Relaxed surfaces of TiN2Zn (P3m1)

Miller indices refer to the conventional cell with roughly a = 3.1 Å, c = 5.1 Å. A slab's termination, or an adsorbate's site, needn't be the most stable one. Unless it was free, the lattice is the bulk crystal's, which may come from another functional.

A (11-20) slab (14 N, 7 Ti and 7 Zn atoms), relaxed in r2SCAN+rVV10:
28
Lattice="5.1586 0 0 0 5.2436 0 0 0 23.7821" pbc="T T F"
Zn 2.637 3.009 7.156
N 0.934 3.73 7.233
N 3.915 1.648 7.254
Ti 5.018 0.08 7.502
Ti 0.044 2.761 8.619
N 3.882 4.334 8.715
Zn 2.798 0.803 8.778
N 0.9 0.937 8.818
N 3.835 1.703 10.346
Zn 2.822 3.447 10.322
N 0.903 3.54 10.335
Ti 5.125 0.139 10.411
N 0.913 0.92 11.891
Zn 2.815 0.883 11.891
Ti 0.025 2.774 11.891
N 3.881 4.362 11.891
Ti 5.125 0.139 13.371
N 3.835 1.703 13.437
N 0.903 3.54 13.447
Zn 2.822 3.447 13.46
Zn 2.798 0.803 15.004
N 0.9 0.937 14.964
N 3.882 4.334 15.067
Ti 0.044 2.761 15.163
Ti 5.018 0.08 16.28
N 3.915 1.648 16.528
N 0.934 3.73 16.549
Zn 2.637 3.009 16.626

A (11-20) slab (22 N, 11 Ti and 11 Zn atoms), relaxed in r2SCAN+rVV10 with the first 20 atoms held:
44
Lattice="5.1586 0 0 0 5.2436 0 0 0 29.8368" pbc="T T F"
N 0.881 0.874 11.891
Zn 2.795 0.874 11.891
Ti 5.123 2.622 11.891
N 3.87 4.37 11.891
Ti 5.123 0 13.405
N 3.87 1.748 13.405
N 0.881 3.496 13.405
Zn 2.795 3.496 13.405
N 0.881 0.874 14.918
Zn 2.795 0.874 14.918
Ti 5.123 2.622 14.918
N 3.87 4.37 14.918
Ti 5.123 0 16.432
N 3.87 1.748 16.432
N 0.881 3.496 16.432
Zn 2.795 3.496 16.432
N 0.881 0.874 17.946
Zn 2.795 0.874 17.946
Ti 5.123 2.622 17.946
N 3.87 4.37 17.946
Zn 2.606 2.968 7.169
N 0.907 3.694 7.249
N 3.893 1.619 7.282
Ti 4.997 0.043 7.527
Ti 0.019 2.712 8.634
N 3.864 4.31 8.743
Zn 2.782 0.787 8.816
N 0.878 0.898 8.833
Zn 2.8 3.436 10.324
Ti 5.121 0.018 10.434
N 3.824 1.701 10.375
N 0.881 3.498 10.35
Ti 5.121 0.018 19.403
N 3.824 1.701 19.462
Zn 2.8 3.436 19.513
N 0.881 3.498 19.487
Zn 2.782 0.787 21.021
N 0.878 0.898 21.003
N 3.864 4.31 21.094
Ti 0.019 2.712 21.203
Ti 4.997 0.043 22.31
N 3.893 1.619 22.554
N 0.907 3.694 22.588
Zn 2.606 2.968 22.668
